Relaxed structures from a DFT study of the aqueous equilibrium [MoO3F(H2O)2]⁻ ⇌ [MoO3F(OH)(H2O)]²⁻ + H⁺

They can include metastable forms and fragments. Learned potentials proposed many of the starting structures.

A dissolved species (1 F, 1 H, 1 Mo and 4 O atoms, charge -2, singlet), relaxed in B3LYP-D4 in a continuum of water:
7
pbc="F F F"
Mo -0.042 -0.509 -0.112
F 1.084 0.759 1.208
O -1.178 -1.046 -1.334
O -0.552 -1.391 1.314
O 1.493 -1.105 -0.71
O -0.658 1.359 -0.479
H -0.146 1.933 0.114

A dissolved species (1 F, 1 H, 1 Mo and 4 O atoms, charge -2, singlet), relaxed in B3LYP-D4 in a continuum of water:
7
pbc="F F F"
Mo 0.204 -0.096 -0.23
F 1.121 -0.362 -2.063
O -0.607 0.092 1.599
O 0.505 1.628 -0.414
O -1.259 -0.758 -0.949
O 1.432 -1.158 0.446
H -1.396 0.654 1.61

A dissolved species with 12 outer waters (1 F, 25 H, 1 Mo and 16 O atoms, charge -2, singlet), relaxed in B3LYP-D4 in a continuum of water:
43
pbc="F F F"
Mo 0.157 -0.386 -0.085
F 1.144 1.494 0.627
O -0.9 -1.538 -0.849
O 0.045 -0.776 1.611
O 1.737 -0.78 -0.74
O -0.885 1.113 -0.841
H -0.491 1.955 -0.56
O -2.253 -0.811 -5
H -1.547 -1.28 -4.489
H -2.42 -1.38 -5.765
O -2.911 1.896 2.524
H -3.13 1.636 1.598
H -1.949 2.118 2.515
O 4.363 0.039 -0.813
H 4.195 0.979 -0.57
H 3.463 -0.357 -0.742
O -0.219 2.547 2.621
H -0.099 3.507 2.559
H 0.312 2.173 1.873
O 4.758 -0.327 -3.499
H 4.692 -0.14 -2.527
H 5.112 0.487 -3.888
O -0.299 -2.082 -3.538
H 0.535 -1.575 -3.653
H -0.535 -1.936 -2.594
O -3.479 1.075 -0.064
H -3.97 1.721 -0.593
H -2.554 1.095 -0.423
O -3.448 -0.27 4.054
H -3.069 -0.108 4.931
H -3.234 0.546 3.526
O -2.024 -2.226 2.707
H -2.537 -1.544 3.204
H -1.283 -1.722 2.297
O 3.438 2.563 -0.088
H 3.831 2.943 0.711
H 2.567 2.19 0.206
O -0.919 -4.023 4.457
H -1.336 -3.366 3.844
H -1.588 -4.179 5.14
O 1.939 -0.398 -3.497
H 2.906 -0.413 -3.671
H 1.883 -0.46 -2.518

A dissolved species with 12 outer waters (1 F, 25 H, 1 Mo and 16 O atoms, charge -2, singlet), relaxed in B3LYP-D4 in a continuum of water:
43
pbc="F F F"
Mo -0.969 -0.085 0.121
F -0.016 1.07 1.66
O -1.63 -0.683 -1.409
O -2.361 -0.127 1.171
O 0.181 -1.339 0.534
O -0.427 1.57 -0.784
H 0.186 2.173 -0.3
O 2.47 -0.047 -2.982
H 2.677 0.897 -3.058
H 1.518 -0.118 -3.254
O 0.333 0.201 4.059
H 0.658 0.897 4.648
H 0.239 0.616 3.155
O -2.199 -0.935 3.809
H -2.314 -0.652 2.872
H -1.336 -0.537 4.061
O 2.779 -0.768 -0.333
H 1.877 -1.01 -0.027
H 2.662 -0.522 -1.282
O 3.331 1.522 1.014
H 4.257 1.74 0.834
H 3.16 0.678 0.515
O 1.386 -2.147 2.913
H 1.14 -1.379 3.468
H 0.964 -1.935 2.052
O -0.154 -0.235 -3.732
H -0.399 0.711 -3.814
H -0.642 -0.506 -2.921
O -1.854 -3.661 3.714
H -1.991 -2.681 3.753
H -2.729 -4.037 3.886
O 1.49 3.356 0.168
H 2.205 2.731 0.451
H 1.835 3.784 -0.63
O -3.464 0.883 -2.822
H -2.916 0.26 -2.295
H -2.808 1.553 -3.096
O -1.419 -3.326 -2.156
H -1.507 -2.382 -1.89
H -1.599 -3.323 -3.108
O -1.071 2.371 -3.241
H -0.802 2.158 -2.303
H -0.74 3.262 -3.422

A dissolved species with 12 outer waters (1 F, 27 H, 1 Mo and 17 O atoms, charge -2, singlet), relaxed in B3LYP-D4 in a continuum of water:
46
pbc="F F F"
Mo 0.501 -0.189 -0.264
F 1.178 1.075 1.431
O -0.485 -0.893 -1.521
O 0.594 -1.474 0.945
O 2.086 -0.141 -0.963
O -0.124 1.7 -0.792
H 0.167 2.432 -0.217
O -1.672 0.094 0.985
H -1.479 0.382 1.908
H -2.207 0.802 0.569
O -0.416 -4.285 -2.118
H -0.456 -5.251 -2.161
H -0.656 -4.065 -1.183
O 0.199 -0.259 -4.162
H -0.055 -0.598 -3.277
H 0.344 0.697 -3.986
O 0.557 2.391 -3.302
H -0.143 2.983 -3.613
H 0.301 2.162 -2.366
O 4.658 0.225 0.051
H 4.421 0.385 0.989
H 3.784 0.083 -0.372
O -1.066 -3.608 0.466
H -1.935 -3.15 0.406
H -0.436 -2.878 0.679
O 3.502 0.562 2.602
H 3.683 1.205 3.303
H 2.631 0.821 2.214
O -2.771 1.834 -0.891
H -1.775 1.9 -0.954
H -3.099 2.742 -0.82
O 0.934 3.7 1.117
H 1.102 2.773 1.402
H 0.21 4.005 1.685
O -3.375 -2.021 0.376
H -2.827 -1.308 0.775
H -3.468 -1.699 -0.548
O -0.601 0.821 3.405
H -0.837 1.696 3.748
H 0.16 0.978 2.8
O -3.161 -0.693 -2.123
H -2.195 -0.847 -2.009
H -3.259 0.224 -1.793
O 2.598 -2.127 2.7
H 3.023 -1.252 2.811
H 1.863 -1.936 2.071

A dissolved species with 12 outer waters (1 F, 27 H, 1 Mo and 17 O atoms, charge -2, singlet), relaxed in B3LYP-D4 in a continuum of water:
46
pbc="F F F"
Mo 0.807 0.307 -0.103
F 1.053 1.339 1.702
O 0.044 -0.141 -1.617
O 0.715 -1.172 0.855
O 2.504 0.409 -0.517
O 0.318 2.301 -0.537
H 0.577 2.85 0.219
O -1.519 0.438 0.634
H -1.742 0.407 1.595
H -1.983 1.216 0.265
O 3.275 -1.364 -2.475
H 4.183 -1.645 -2.288
H 3.061 -0.712 -1.767
O -2.26 2.664 -0.912
H -1.264 2.659 -0.787
H -2.562 3.543 -0.638
O -2.114 -2.624 3.126
H -1.942 -2.781 2.168
H -2.252 -1.655 3.2
O -1.686 1.278 -3.319
H -2.052 1.873 -2.634
H -1.026 0.757 -2.813
O -1.232 -3.076 0.542
H -0.49 -2.435 0.657
H -1.658 -2.767 -0.288
O 0.697 -2.192 3.408
H 0.793 -1.861 2.483
H -0.25 -2.451 3.449
O 0.418 0.486 4.125
H 0.708 0.853 3.254
H 0.59 -0.48 4.029
O 1.244 3.372 -2.805
H 1.108 4.328 -2.735
H 0.866 2.994 -1.961
O -2.132 0.19 3.296
H -2.768 0.794 3.707
H -1.251 0.376 3.72
O 3.759 2.364 -2.08
H 3.392 1.66 -1.505
H 2.95 2.81 -2.417
O 1.37 -3.364 -2.159
H 1.83 -4.212 -2.243
H 2.077 -2.686 -2.269
O -2.024 -1.947 -1.891
H -1.296 -1.283 -1.822
H -2.836 -1.42 -1.852
